Relaxed structures from a DFT study of cleavage through a sheet of Au on Cu sites in the (111) plane of Cu (Fm-3m); 4.52 Au per nm² or 1 per 4 primitive cells of the plane, neutral cell, cut between atomic planes 2.06 Å apart

They can include metastable forms, forms that only their symmetry keeps from distorting, and reference structures, such as a clean host or a free molecule. Many lattices were held, and may come from another functional. Learned potentials proposed many of the starting structures, and made any amorphous part.

A slab (1 Au and 27 Cu atoms), relaxed in r2SCAN with the first 4 atoms held:
28
Lattice="5.0534 0 0 2.5267 4.3764 0 0 0 24.9" pbc="T T F"
Cu 1.264 0.729 12.439
Cu 3.791 0.729 12.439
Cu 2.528 2.917 12.439
Cu 5.054 2.917 12.439
Cu 1.264 0.729 6.289
Cu 3.791 0.729 6.29
Cu 2.528 2.917 6.29
Cu 5.055 2.917 6.29
Cu 2.528 1.458 8.334
Cu 5.054 1.458 8.334
Cu 3.791 3.646 8.334
Cu 6.318 3.646 8.333
Cu 1.264 2.188 10.383
Cu 3.791 2.188 10.383
Cu 2.528 4.376 10.383
Cu 5.055 4.376 10.383
Cu 2.527 1.458 14.495
Cu 5.055 1.458 14.495
Cu 3.791 3.647 14.495
Cu 6.318 3.646 14.491
Cu 3.791 2.188 16.543
Cu 6.318 2.198 16.54
Cu 5.063 4.371 16.54
Cu 7.572 4.371 16.54
Cu 3.791 0.729 18.625
Cu 2.528 2.917 18.625
Cu 5.054 2.917 18.625
Au 1.264 0.729 18.812

A periodic cell of the crystal with a sheet of the guest (AuCu27), relaxed in r2SCAN with its height free:
{"group": "R-3m", "cell": {"a": 5.053, "c": 43.881}, "sites": [["Au", "3a", 0, 0, 0], ["Cu", "6c", 0, 0, 0.143], ["Cu", "6c", 0, 0, 0.285], ["Cu", "6c", 0, 0, 0.4297], ["Cu", "9e", 0, 0.5, 0], ["Cu", "18h", 0.0003, 0.5002, 0.8568], ["Cu", "18h", 0.0008, 0.5004, 0.4294], ["Cu", "18h", 0.0048, 0.5024, 0.2838]]}
